Relaxed point defects in WO3 (P-1)

Each is one defect in a periodic cell, named by the atoms that it adds and removes. Nearby atoms may have rearranged, and its site needn't be the most stable one. Unless it was free, the lattice is the bulk crystal's, which may come from another functional.

Sn in place of one W atom (O48SnW15, charge -2), loosely relaxed in r2SCAN:
64
Lattice="7.2555 -7.5415 -0.0012 -7.4664 -7.5079 0.0279 7.2525 -0.1609 -7.7466" pbc="T T T"
O 9.158 -11.56 -7.724
O 4.93 -11.37 -7.679
O 1.387 -7.416 -7.653
O 8.73 -7.411 -7.701
O 9.338 -4.046 -7.74
O 5.092 -3.812 -7.692
O 7.054 -11.1 -6.131
O 9.277 -9.42 -6.069
O 10.86 -7.351 -6.091
O 3.494 -7.349 -6.071
O 7.222 -3.589 -6.072
O 1.923 -9.463 -5.973
W 12.634 -7.855 -6.046
W 5.27 -7.833 -6.03
O 5.66 -5.835 -5.964
W 9.075 -3.721 -6.017
O 5.551 -13.36 -5.927
W 8.93 -11.191 -5.939
O 5.128 -2.049 -5.653
W 5.297 -11.608 -5.583
O 5.009 -9.569 -5.646
W 8.966 -7.491 -5.563
O 1.39 -5.707 -5.59
O 8.757 -5.702 -5.598
O 3.559 -4.15 -5.56
W 5.389 -4.091 -5.589
O 3.43 -11.68 -5.493
O -0.194 -7.916 -5.528
O 7.168 -7.922 -5.534
W 1.6 -7.468 -5.543
O 1.447 -3.567 -4.08
O 1.38 -11.131 -3.852
O 9.311 -7.717 -3.853
O -2.255 -7.499 -3.897
O 5.088 -7.505 -3.914
O 5.715 -4.124 -3.858
O 5.573 -11.614 -3.84
O 1.936 -7.747 -3.83
O 3.743 -3.417 -2.305
O 3.5 -11.039 -2.175
W -1.916 -7.706 -2.173
W 5.442 -7.715 -2.193
O -0.129 -7.248 -2.176
O 7.201 -7.236 -2.198
O 1.883 -13.176 -2.06
W 1.645 -11.212 -2.082
O -1.659 -9.47 -2.088
O 5.66 -9.501 -2.132
O 2.081 -5.724 -2.139
Sn 1.778 -3.694 -2.115
O 1.384 -9.406 -1.751
W -2.081 -11.485 -1.668
W 1.774 -7.44 -1.688
O 5.074 -5.759 -1.744
O -2.265 -5.727 -1.735
W -1.923 -3.958 -1.673
O 1.44 -1.748 -1.746
O -0.204 -11.602 -1.648
O 3.56 -7.904 -1.627
O -3.784 -7.818 -1.631
W -5.604 -7.462 -1.644
O -0.126 -4.125 -1.645
O -1.686 -7.762 -0.017
O 5.674 -7.789 -0.034

Sn in place of one W atom (O48SnW15), loosely relaxed in r2SCAN:
64
Lattice="7.2555 -7.5415 -0.0012 -7.4664 -7.5079 0.0279 7.2525 -0.1609 -7.7466" pbc="T T T"
O 9.202 -11.617 -7.716
O 5.02 -11.416 -7.678
O 1.322 -7.42 -7.656
O 5.151 -3.897 -7.686
O 9.275 -3.88 -7.718
O 10.811 -7.403 -6.235
O 9.257 -9.442 -6.065
W 12.638 -7.858 -6.067
W 5.288 -7.822 -6.107
O 3.506 -7.367 -6.128
W 1.616 -11.178 -5.969
W 8.982 -11.213 -6.017
O 7.126 -11.142 -6.015
O 7.227 -3.609 -5.984
O 5.503 -13.363 -5.905
O 1.902 -9.413 -5.939
O 5.633 -5.833 -5.92
O 7.272 -7.835 -5.809
O 5.105 -9.564 -5.704
O 5.151 -2.059 -5.692
W 5.301 -11.605 -5.559
W 1.598 -7.441 -5.6
O 1.424 -5.677 -5.605
W 5.399 -4.089 -5.559
O 3.447 -11.607 -5.502
O -0.195 -7.862 -5.489
W 9.036 -7.431 -5.514
O 8.857 -5.657 -5.475
O 3.542 -4.117 -5.511
O 5.162 -7.593 -3.951
O 2.043 -7.684 -3.886
O -2.429 -7.559 -3.945
O 1.511 -3.671 -3.862
O 5.555 -11.626 -3.817
O 1.407 -11.021 -3.819
O 9.29 -7.783 -3.831
O 5.657 -4.117 -3.819
O -0.246 -7.325 -2.409
W -1.992 -7.765 -2.238
W 5.376 -7.822 -2.211
O 7.243 -7.333 -2.188
O 3.597 -3.617 -2.183
O 1.915 -13.18 -2.069
W 1.663 -11.195 -2.089
O 3.51 -11.048 -2.126
O 5.719 -9.594 -2.119
O -1.787 -9.549 -2.115
W 1.745 -3.63 -2.099
Sn 1.692 -7.613 -1.915
O -2.28 -5.759 -1.782
O 5.153 -5.805 -1.764
O 1.467 -1.894 -1.777
O -0.175 -11.676 -1.668
W -2.026 -11.551 -1.661
W -5.662 -7.373 -1.657
O -0.053 -4.187 -1.686
W -1.906 -4.008 -1.673
O 3.647 -7.985 -1.648
O -3.88 -7.865 -1.639
O 1.288 -9.505 -1.529
O 2.15 -5.617 -1.527
O 1.357 -6.348 -0.379
O -1.723 -7.75 -0.1
O 5.732 -7.798 -0.031

Sn in place of one W atom (O48SnW15, charge +2), loosely relaxed in r2SCAN:
64
Lattice="7.2555 -7.5415 -0.0012 -7.4664 -7.5079 0.0279 7.2525 -0.1609 -7.7466" pbc="T T T"
O 9.137 -11.905 -7.721
O 8.163 -9.226 -7.707
O 1.333 -7.296 -7.672
O 5.187 -3.747 -7.654
O 5.041 -11.268 -7.635
O 9.099 -9.402 -6.559
O 1.832 -9.491 -6.231
O 10.772 -7.458 -6.205
W 12.622 -7.751 -6.057
O 3.475 -7.351 -6.137
W 9.081 -3.831 -6.077
W 8.94 -11.576 -6.023
O 7.14 -11.161 -5.985
W 5.272 -7.75 -6.043
O 7.246 -3.674 -5.978
O 5.445 -13.279 -5.88
O 5.523 -5.737 -5.872
O 7.223 -7.799 -5.652
W 1.623 -7.699 -5.68
O 5.275 -1.951 -5.654
O 5.101 -9.494 -5.644
O 3.507 -3.83 -5.573
O 3.422 -11.53 -5.52
W 5.298 -11.512 -5.532
O -0.165 -7.771 -5.511
W 9.009 -7.549 -5.453
W 5.395 -3.978 -5.543
O 8.897 -5.755 -5.447
O 1.533 -5.747 -5.415
O 2.051 -8.1 -3.979
O -2.278 -7.397 -3.893
O 5.095 -7.447 -3.909
O 1.529 -3.374 -3.944
O 5.508 -11.521 -3.792
O 1.43 -10.971 -3.839
O 9.324 -8.008 -3.813
O 5.601 -3.978 -3.803
O 2.047 -5.52 -2.359
O 1.878 -13.191 -2.31
W 1.666 -11.436 -2.162
W -1.923 -7.59 -2.174
W 5.412 -7.644 -2.187
O 7.276 -7.244 -2.22
W 1.756 -3.743 -2.24
O -1.768 -9.37 -2.085
O 5.645 -9.426 -2.103
Sn 1.83 -7.483 -2.116
O -0.12 -7.209 -2.143
O 3.605 -3.4 -2.092
O 3.476 -10.951 -2.042
O -0.141 -11.386 -1.658
O -2.204 -5.616 -1.715
O 5.243 -5.611 -1.744
O -0.057 -3.967 -1.728
W -2.056 -11.349 -1.625
O -3.832 -7.675 -1.634
W -5.666 -7.588 -1.624
W -1.944 -3.838 -1.644
O 1.524 -1.859 -1.564
O 3.678 -7.661 -1.513
O 1.587 -9.345 -1.169
O -1.71 -7.653 -0.022
O 5.751 -7.661 -0.008
O 2 -4.075 -0.008

Sn in place of one W atom (O48SnW15, charge +1, atomic moments summing to 0.9 μB), loosely relaxed in r2SCAN:
64
Lattice="7.2555 -7.5415 -0.0012 -7.4664 -7.5079 0.0279 7.2525 -0.1609 -7.7466" pbc="T T T"
O 4.976 -11.402 -7.686
O 8.771 -7.222 -7.716
O 5.079 -3.899 -7.679
O 1.422 -7.21 -7.639
O 9.471 -10.139 -7.117
O 1.923 -9.433 -6.211
O 7.01 -11.187 -6.093
W 9.081 -3.683 -6.09
O 7.235 -3.621 -6.11
W 5.341 -7.866 -6.025
O 10.687 -7.711 -6.038
O 3.516 -7.366 -5.975
W 5.431 -0.384 -6.008
O 5.368 -13.433 -5.884
O 5.739 -5.885 -5.908
O 7.316 -8.113 -5.715
W 5.298 -11.642 -5.553
O 5.039 -9.581 -5.646
O -0.201 -7.998 -5.601
Sn 1.639 -3.931 -5.568
O 5.164 -2.128 -5.646
O 3.388 -11.617 -5.516
W 1.672 -7.577 -5.513
W 8.975 -7.33 -5.482
W 5.409 -4.135 -5.542
O 8.719 -5.599 -5.411
O 3.593 -4.27 -5.419
O 1.284 -5.835 -5.335
O 1.352 -10.873 -3.968
O -2.278 -7.545 -3.899
O 5.242 -7.543 -3.914
O 5.555 -11.64 -3.811
O 1.922 -7.893 -3.816
O 9.204 -7.71 -3.776
O 5.76 -4.108 -3.817
O 1.422 -3.188 -3.765
O 1.923 -5.58 -2.252
W 1.64 -11.004 -2.245
O 3.49 -11.047 -2.199
W -1.958 -7.715 -2.172
W 5.417 -7.736 -2.17
O -0.153 -7.316 -2.179
O 3.609 -3.564 -2.179
O 1.85 -13.045 -2.097
O -1.785 -9.499 -2.078
O 5.574 -9.518 -2.081
O 7.239 -7.358 -2.08
W 1.773 -3.492 -2.005
O 1.414 -9.308 -1.753
O -2.197 -5.728 -1.754
O 5.211 -5.746 -1.76
W -1.998 -11.48 -1.654
O -3.833 -7.731 -1.653
O 3.54 -7.742 -1.715
W 1.737 -7.272 -1.696
W -1.928 -3.959 -1.663
W 1.642 -14.764 -1.627
O -0.129 -11.513 -1.629
O -0.07 -4.003 -1.639
O 1.587 -1.804 -1.516
O 1.99 -11.182 0.004
O -1.747 -7.759 -0.025
O 5.572 -7.794 -0.01
O 2.065 -4.005 -0.044
